Relaxed structures: amorphous Si55Al36Zr9 oxide

A learned potential made each cell by melting and quenching, and DFT then relaxed it at 0 K.

A cell of the glass, with its volume free (Al12O62Si19Zr3), relaxed in r2SCAN+rVV10:
96
Lattice="10.8866 0 0 0 10.8866 0 0 0 10.8866" pbc="T T T"
Si 9.667 7.491 0.028
O 5.756 2.586 0.218
Al 8.477 10.214 0.264
Si 2.784 1.904 0.373
Si 8.686 4.52 0.513
O 3.515 0.517 0.773
Si 0.176 0.547 0.919
O 3.947 6.727 0.886
Si 2.609 10.045 0.964
O 7.155 4.631 1.097
O 10.062 7.969 1.471
O 2.728 2.952 1.551
Si 6.354 3.273 1.593
O 9.581 3.898 1.722
O 1.242 10.529 1.735
O 10.228 1.445 1.92
O 7.629 2.225 1.874
O 3.477 9.103 1.943
O 8.243 10.054 1.919
Si 3.231 7.166 2.28
O 1.637 7.347 2.344
Si 9.151 2.511 2.489
O 5.281 3.501 2.716
Al 10.869 7.284 2.835
O 6.048 9.791 3.114
O 3.208 5.682 3.208
Si 7.564 9.381 3.201
Zr 3.342 3.642 3.349
O 7.695 7.701 3.268
O 9.736 6.007 3.357
Al 4.439 9.491 3.44
O 4.225 7.721 3.62
Si 8.316 6.37 3.951
O 9.134 2.404 4.069
O 7.285 5.152 4.114
O 1.524 3.789 4.353
O 10.78 8.119 4.404
O 8.316 9.792 4.593
Al 3.911 6.393 4.726
O 3.965 10.529 4.713
O 3.734 2.414 4.887
O 4.772 4.957 5.059
Si 6.312 4.542 5.287
Al 9.342 8.614 5.262
O 6.493 2.993 5.535
O 8.551 6.96 5.624
Al 9.431 2.125 5.728
O 1.825 9.592 5.743
Si 0.982 4.143 5.807
O 0.943 5.722 6.08
O 3.238 7.145 6.129
Zr 1.147 7.746 6.08
Si 3.21 10.327 6.103
O 10.432 3.514 6.237
O 10.3 0.712 6.325
Si 3.393 2.439 6.418
O 6.75 5.388 6.639
O 10.216 8.901 6.762
O 2.81 0.927 6.872
O 2.016 3.267 6.898
Si 8.063 6.2 7.095
Al 6.542 2.359 7.159
O 8.402 2.462 7.176
O 4.036 9.546 7.24
Si 10.128 10.417 7.38
O 6.351 0.65 7.533
O 4.54 2.877 7.461
Al 3.498 7.978 7.713
O 9.155 5.294 7.794
Al 9.507 3.613 7.963
O 1.739 8.081 8.001
O 7.649 7.375 8.115
O 8.687 10.351 8.108
O 0.516 10.562 8.449
Zr 1.422 1.646 8.554
Si 7.167 10.682 8.563
O 10.863 2.775 8.716
O 6.46 3.004 8.806
O 4.102 7.254 9.098
O 6.382 9.359 9.085
Al 4.768 3.292 9.295
Al 1.018 8.963 9.315
Si 7.044 7.944 9.495
O 3.201 2.362 9.722
O 10.674 7.865 9.757
O 4.517 4.843 9.977
O 7.527 0.527 10.077
Al 7.272 2.315 10.174
O 8.665 3.423 10.157
Si 4.64 6.393 10.325
O 6.216 6.923 10.394
O 2.227 9.44 10.431
O 8.293 8.468 10.502
O 1.216 1.44 10.79
O 10.113 10.637 10.806
O 9.191 5.945 10.851

A cell of the glass, with its volume free (Al12O62Si19Zr3), relaxed in r2SCAN+rVV10:
96
Lattice="10.9992 0 0 0 10.9992 0 0 0 10.9992" pbc="T T T"
O 3.099 1.728 0.029
Al 2.918 9.394 0.094
O 7.893 5.468 0.207
O 7.415 2.88 0.252
Si 9.359 4.812 0.292
O 1.236 8.682 0.277
O 10.685 5.782 0.393
Si 4.615 1.968 0.499
Al 6.246 4.727 0.52
O 4.92 6.039 0.578
O 0.35 1.227 0.716
Si 1.28 5.46 0.71
O 1.463 3.885 0.821
Al 1.712 2.226 0.914
O 5.026 3.428 1.006
O 8.782 1.091 1.572
Si 8.257 2.586 1.618
O 9.368 3.777 1.593
O 2.587 10.246 1.594
O 4.734 0.832 1.739
Si 10.335 0.751 1.87
Al 0.927 9.323 1.94
O 1.791 6.15 2.081
O 10.481 10.184 2.061
Al 5.154 6.595 2.287
O 6.449 5.321 2.445
Si 3.371 0.41 2.493
O 4.963 8.261 2.521
O 2.32 1.652 2.657
O 7.256 2.821 2.847
O 10.688 1.651 3.211
O 1.173 8.558 3.399
Si 7.017 4.243 3.578
O 0.437 4.306 3.58
Al 1.885 5.3 3.565
O 4.162 5.942 3.663
Al 4.969 9.274 3.918
O 3.595 10.641 3.931
O 2.881 3.908 4.24
O 6.45 10.084 4.165
Zr 1.069 2.355 4.335
O 8.351 4.675 4.329
O 5.739 3.935 4.578
Al 10.05 4.755 4.607
Si 4.294 4.59 4.662
Al 0.537 7.651 4.656
O 1.923 6.531 4.91
O 8.931 10.34 5.095
O 10.372 6.394 5.186
Al 3.599 6.965 5.164
O 0.808 0.302 5.251
O 4.334 8.442 5.289
Si 7.444 9.82 5.381
Al 2.539 10.888 5.438
O 2.901 1.636 5.663
O 10.745 3.449 5.702
O 7.5 8.182 5.725
Al 10.431 10.339 5.949
O 4.145 5.494 6.043
O 0.13 8.675 6.023
O 6.724 10.478 6.735
O 2.822 10.007 6.89
O 6.791 5.875 7.01
Si 3.124 2.342 7.136
Si 7.344 7.389 7.131
Si 0.269 3.662 7.243
O 4.495 3.166 7.257
O 1.852 3.341 7.292
Zr 10.609 7.06 7.297
O 9.929 10.65 7.59
O 0.002 5.163 7.696
Zr 5.263 4.948 7.837
O 8.804 7.347 7.858
O 10.431 2.526 7.995
O 6.338 8.231 8.097
Si 6.379 9.853 8.189
O 3.069 1.194 8.27
Si 3.311 10.599 8.283
O 7.74 2.533 8.628
O 0.808 7.898 8.682
O 4.856 10.275 8.689
O 4.278 6.172 8.949
Si 9.261 10.64 9.04
Si 9.323 2.516 9.146
O 7.668 10.242 9.135
O 2.238 10.022 9.51
O 6.004 4.171 9.65
Si 0.727 9.054 9.747
O 9.398 1.061 9.815
Si 6.656 2.674 9.817
O 10.274 9.684 9.924
O 9.645 3.815 10.021
O 5.551 1.561 10.177
Si 3.835 6.611 10.436
O 2.319 6.06 10.595
O 3.979 8.193 10.643

A cell of the glass, with its volume free (Al14O67Si20Zr3), relaxed in r2SCAN+rVV10:
104
Lattice="11.1324 0 0 0 11.1324 0 0 0 11.1324" pbc="T T T"
Al 7.862 1.567 0.011
Si 6.467 9.762 0.012
O 7.349 6.273 0.065
Si 7.08 4.691 0.222
O 0.698 7.174 0.279
Si 3.382 10.207 0.298
O 2.836 8.611 0.388
O 4.401 2.93 0.563
O 10.734 4.882 0.754
O 8.911 1.371 1.394
O 6.597 9.314 1.514
O 6.463 4.142 1.632
Al 0.675 5.999 1.559
O 2.945 10.456 1.843
Si 5.296 2.987 1.935
O 6.13 1.576 2.076
O 1.764 1.787 2.247
O 1.847 4.683 2.347
Al 2.43 8.7 2.35
O 2.166 7.011 2.483
O 9.287 8.908 2.512
Si 1.36 3.208 2.85
Al 7.621 9.195 2.849
O 0.733 9.251 2.78
Si 9.119 0.875 2.884
O 10.908 3.291 2.883
O 10.799 6.722 2.965
Si 10.576 8.335 3.182
Zr 1.482 0.15 3.319
O 4.433 3.218 3.256
O 7.901 10.958 3.34
O 10.553 0.358 3.409
Al 6.328 0.665 3.538
Al 2.451 5.805 3.685
O 7.066 7.979 3.925
O 2.949 9.304 3.985
O 5.525 10.31 3.969
O 8.823 1.993 4.094
Al 9.713 3.49 4.052
O 3.444 0.734 4.192
O 9.033 5.083 4.176
O 2.034 3.236 4.437
Si 4.036 10.361 4.491
O 3.823 6.118 4.582
Al 10.381 6.177 4.768
Al 4.098 2.474 4.851
O 0.915 5.463 4.934
O 10.341 8.031 4.906
O 5.95 1.701 4.951
O 1.089 0.512 5.34
O 10.762 3.228 5.523
Si 6.802 7.817 5.465
Si 1.109 3.946 5.652
Al 8.027 5.163 5.672
O 6.554 6.168 5.723
Zr 10.163 1.025 5.886
Al 4.751 5.605 5.9
O 7.623 3.565 5.981
O 4.578 3.867 5.99
O 5.453 8.425 6.096
Si 6.901 2.174 6.214
O 9.969 10.249 6.226
O 3.815 10.333 6.177
O 8.06 8.44 6.256
O 9.45 5.883 6.42
Si 9.664 8.696 6.369
Al 2.422 0.438 6.511
O 3.379 1.856 6.472
O 8.047 1.039 6.626
O 1.875 3.972 7.026
Si 4.794 9.417 7.189
Al 3.522 3.372 7.394
O 4.118 5.966 7.485
O 6.048 2.116 7.588
O 10.608 1.653 7.666
O 10.199 7.981 7.683
O 5.847 10.355 7.928
O 1.777 10.983 7.944
Al 9.39 6.471 8.15
O 3.878 8.559 8.173
O 7.686 6.66 8.545
Zr 7.006 0.7 8.578
Si 3.961 6.993 8.697
O 3.951 3.13 9.051
Si 10.37 1.647 9.264
O 9.95 5.368 9.344
Si 1.32 10.655 9.416
O 8.759 1.495 9.518
O 2.585 6.819 9.541
O 1.098 9.067 9.623
O 5.221 6.884 9.686
Si 6.828 7.063 9.835
O 11.129 0.346 9.856
O 10.775 2.983 10.053
O 6.982 8.645 10.109
O 6.26 1.931 10.184
Si 5.046 3.079 10.196
O 5.984 4.406 10.192
O 2.518 11.097 10.434
Si 1.74 7.85 10.46
Si 10.032 4.347 10.577
O 7.371 11.014 10.676
O 8.445 3.791 11.045
O 4.9 10.212 10.954

A cell of the glass, with its volume free (Al12O64Si19Zr4), relaxed in r2SCAN+rVV10:
99
Lattice="11.0675 0 0 0 11.0675 0 0 0 11.0675" pbc="T T T"
O 3.559 10.98 0.033
O 6.269 2.885 0.206
Si 9.657 1.637 0.615
O 6.371 11.047 0.596
O 0.534 9.849 0.655
O 1.227 4.04 0.809
Zr 5.518 4.991 0.792
Si 1.475 2.47 0.918
O 10.051 5.703 1.087
Al 8.345 6.184 1.101
Al 6.746 1.527 1.206
Al 3.632 7.685 1.169
Al 4.796 10.845 1.203
O 0.078 1.699 1.276
O 7.268 4.943 1.524
O 8.428 1.71 1.635
O 4.303 3.908 1.824
O 5.186 6.927 1.778
O 4.339 9.215 1.949
O 9.354 9.775 2.03
O 2.375 7.104 2.136
O 5.025 1.367 2.238
O 2.464 2.054 2.153
Si 11.004 9.513 2.161
O 6.795 9.044 2.535
Si 3.935 2.565 2.647
O 8.613 7.207 2.573
O 0.01 7.984 2.645
Al 10.323 6.436 2.728
Si 5.451 8.23 2.753
Si 8.356 8.817 2.831
O 0.541 10.522 3.245
O 0.718 5.517 3.552
Si 2.107 6.527 3.593
O 10.913 2.896 3.91
O 9.431 5.215 3.947
O 3.432 5.695 4.006
O 3.898 2.951 4.203
O 5.063 7.786 4.247
O 6.193 5.444 4.266
Si 10.802 4.383 4.44
O 8.498 9.102 4.405
Zr 0.409 1.009 4.486
Si 4.827 6.184 4.707
O 1.769 7.639 4.702
Al 7.822 5.241 4.841
O 2.119 1.42 5.27
Si 3.273 2.481 5.642
Si 8.837 8.292 5.731
O 7.867 3.793 5.837
O 8.089 6.79 5.829
O 10.408 8.103 5.792
O 11.013 4.496 6.013
O 10.596 0.43 6.079
Si 0.955 7.988 6.06
O 4.509 6.064 6.272
O 4.478 1.773 6.387
O 2.649 3.7 6.56
O 1.485 9.362 6.655
O 7.971 8.954 6.94
O 1.106 6.701 7.024
Si 7.502 3.819 7.392
Zr 1.269 4.818 7.477
Al 7.408 6.963 7.545
O 6.758 5.251 7.644
Al 5.332 1.23 7.707
O 6.114 10.799 7.682
Al 10.331 0.53 7.787
O 8.661 0.231 8.028
Si 7.537 10.174 8.038
O 6.472 2.685 8.08
Zr 4.801 6.014 8.209
O 5.882 7.557 8.205
O 8.79 3.795 8.337
Al 1.76 9.825 8.285
O 10.836 2.101 8.357
O 2.668 0.191 8.579
O 2.752 5.775 8.724
O 8.713 7.052 8.662
O 0.133 10.372 8.952
Si 10.06 3.244 9.143
O 2.314 8.458 9.133
O 4.522 1.712 9.296
O 0.053 4.513 9.306
O 7.515 9.347 9.422
Al 5.68 2.99 9.684
O 5.201 4.666 9.801
Si 2.36 7.011 9.765
Si 3.164 0.905 9.915
Si 8.387 8.062 9.875
O 9.786 8.659 10.43
Si 10.562 10.063 10.474
O 2.134 1.999 10.551
O 1.078 6.653 10.613
O 9.579 2.916 10.651
O 3.75 6.999 10.668
O 9.648 0.3 10.751
Al 0.286 5.196 11.025
O 7.626 7.214 11.02

A cell of the glass, with its volume free (Al14O67Si20Zr3), relaxed in r2SCAN+rVV10:
104
Lattice="11.3949 0 0 0 11.3949 0 0 0 11.3949" pbc="T T T"
O 7.204 4.533 0.087
Si 1.273 9.593 0.14
O 11.131 10.164 0.104
Si 8.301 1.551 0.6
O 10.009 7.824 0.619
Al 9.454 9.578 0.621
O 2.252 10.829 0.63
O 9.291 0.232 0.717
O 6.8 0.986 0.725
O 4.306 1.871 0.701
O 0.401 5.852 0.661
Al 1.872 4.813 1.15
O 1.251 8.362 1.182
O 9.215 5.613 1.308
Si 8.087 4.393 1.404
Si 5.384 1.01 1.508
O 8.616 2.839 1.56
O 1.783 3.178 1.707
O 4.671 10.935 1.681
Si 0.901 6.955 1.864
Si 3.095 10.903 2.065
Al 9.463 7.272 2.221
O 2.19 6.086 2.301
O 9.072 9.166 2.39
O 2.586 0.94 2.696
O 7.204 4.712 2.736
O 2.74 9.616 2.889
O 5.669 1.459 3.04
O 11.115 7.029 3.035
Si 1.803 2.329 3.106
O 0.302 2.118 3.51
O 7.49 10.936 3.539
O 8.701 6.691 3.73
Si 8.933 10.191 3.726
O 10.144 11.213 3.786
Si 6.715 0.853 4.122
O 2.636 3.287 4.127
Si 7.755 5.389 4.075
O 7.818 2.024 4.265
Al 3.32 8.83 4.282
O 4.789 8.006 4.362
O 9.052 4.425 4.616
Al 10.998 1.044 4.661
O 0.698 4.99 5.011
Zr 10.518 6.126 4.997
O 6.579 5.725 5.077
O 2.03 7.975 5.093
O 8.962 9.293 5.064
Si 8.713 2.882 5.286
O 3.403 10.324 5.325
Si 2.106 4.225 5.354
O 1.005 0.403 5.49
O 5.948 0.442 5.483
Al 5.64 7.085 5.462
O 10.014 2.082 5.674
O 3.224 5.33 5.798
Si 2.146 11.017 6.201
O 9.081 6.715 6.331
Al 4.718 11.045 6.343
O 7.682 3.398 6.389
O 6.725 8.266 6.398
Al 8.469 8.348 6.365
O 11.276 7.638 6.512
Si 1.391 8.231 6.508
O 1.95 3.217 6.616
O 3.268 0.576 7.003
O 1.516 9.759 7.041
O 4.812 7.117 7.193
Al 3.376 6.088 7.332
O 5.401 2.637 7.571
O 10.563 5.233 7.606
O 5.004 9.857 7.571
Zr 3.432 2.555 7.748
O 2.093 7.316 7.73
Si 5.709 8.452 7.694
Si 6.972 2.967 7.761
Al 10.186 6.952 7.858
O 8.958 8.407 8.135
O 7.793 1.601 8.193
O 10.196 2.765 8.495
O 3.385 4.734 8.495
O 7.209 4.223 8.726
Si 10.762 4.219 8.837
Si 9.162 1.639 9.058
O 6.493 8.231 9.07
O 9.981 0.296 9.331
O 0.915 4.268 9.318
Al 1.388 7.606 9.424
O 2.859 2.017 9.477
O 11.076 7.129 9.457
Si 8.062 8.253 9.555
Si 2.344 4.889 9.753
Al 7.998 4.955 10.026
O 8.425 6.717 10.022
O 9.851 4.755 10.132
O 1.7 9.155 10.066
O 2.376 6.426 10.167
O 8.658 2.162 10.531
O 8.347 9.348 10.663
Al 10.675 0.394 10.931
Al 10.233 6.333 11.049
O 2.726 4.14 11.134
O 0.536 1.501 11.197
Zr 2.422 1.964 11.385

A cell of the glass, with its volume free (Al12O64Si20Zr3), relaxed in r2SCAN+rVV10:
99
Lattice="11.1678 0 0 0 11.1678 0 0 0 11.1678" pbc="T T T"
Si 3.934 6.691 0.138
Si 7.16 2.692 0.172
O 0.347 8.346 0.235
Si 1.338 2.905 0.267
O 5.132 7.827 0.337
O 8.468 3.74 0.363
O 10.23 5.315 0.358
Si 10.021 8.973 0.515
O 5.668 3.058 0.6
Al 2.73 0.165 0.714
Al 9.204 0.705 1.036
Al 10.982 6.778 1.118
O 1.619 1.508 1.183
O 9.409 7.646 1.174
Si 10.011 3.86 1.3
O 9.839 10.308 1.348
O 7.575 1.551 1.39
O 0.542 3.775 1.368
O 3.563 5.929 1.515
O 10.11 2.087 1.662
O 3.348 10.276 1.875
O 1.039 6.561 2.264
Al 0.519 1.797 2.645
Si 2.575 6.43 2.716
O 9.574 4.414 2.764
Si 7.154 1.912 3.001
O 3.238 7.852 3.151
O 5.798 1.11 3.284
O 7.165 3.517 3.263
Si 3.452 9.447 3.254
O 0.317 0.3 3.463
O 1.337 2.888 3.689
O 8.33 1.283 3.874
Si 8.422 4.378 3.909
O 2.621 5.305 3.898
O 4.918 9.829 3.892
O 8.019 5.906 4.249
O 2.377 10.012 4.284
Si 5.329 0.094 4.489
Si 1.749 4.133 4.593
Si 1.019 10.749 4.73
O 9.072 8.355 4.903
O 4.228 0.9 5.288
O 8.961 3.627 5.277
Si 8.424 6.963 5.443
O 0.175 9.535 5.397
Al 8.141 0.906 5.546
O 0.504 4.704 5.45
O 6.573 11.057 5.575
O 1.427 0.684 5.84
O 2.696 3.406 5.767
Al 2.855 1.612 5.948
Si 9.819 9.429 5.887
O 9.274 10.919 5.98
O 7.156 7.354 6.309
O 9.515 6.17 6.368
Zr 10.165 4.393 6.675
O 4.522 8.272 6.727
O 7.357 1.715 7.024
Al 5.769 7.137 7.206
Al 6.452 0.183 7.366
O 9.635 8.79 7.385
Al 2.419 3.603 7.543
O 3.047 1.918 7.719
O 5.605 5.577 7.836
O 0.684 3.409 7.868
O 4.87 10.78 7.914
Si 4.476 9.174 8.032
O 9.77 2.058 8.103
O 3.047 5.039 8.177
Al 8.128 2.582 8.386
O 7.57 10.531 8.403
O 8.638 4.311 8.456
O 0.889 0.764 8.696
Si 0.069 2.129 8.738
Si 10.325 8.287 8.716
Si 4.525 4.919 8.823
O 0.679 8.62 8.788
O 3.091 9.36 8.805
O 5.635 8.283 8.886
Zr 2.785 0.256 8.951
O 4.843 3.367 9.117
O 9.973 6.768 9.143
O 7.214 2.255 9.813
Si 8.156 10.32 9.852
Zr 8.747 5.555 10.045
O 9.487 9.202 9.996
Al 1.737 8.741 10.158
O 0.175 2.644 10.301
O 4.599 5.642 10.28
O 7.297 6.843 10.257
Si 6.292 8.093 10.432
O 8.806 0.432 10.538
O 3.754 1.049 10.634
O 1.914 10.443 10.648
Al 4.317 2.79 10.665
O 2.66 7.406 10.699
O 7.066 9.493 10.761
O 2.713 3.468 10.911
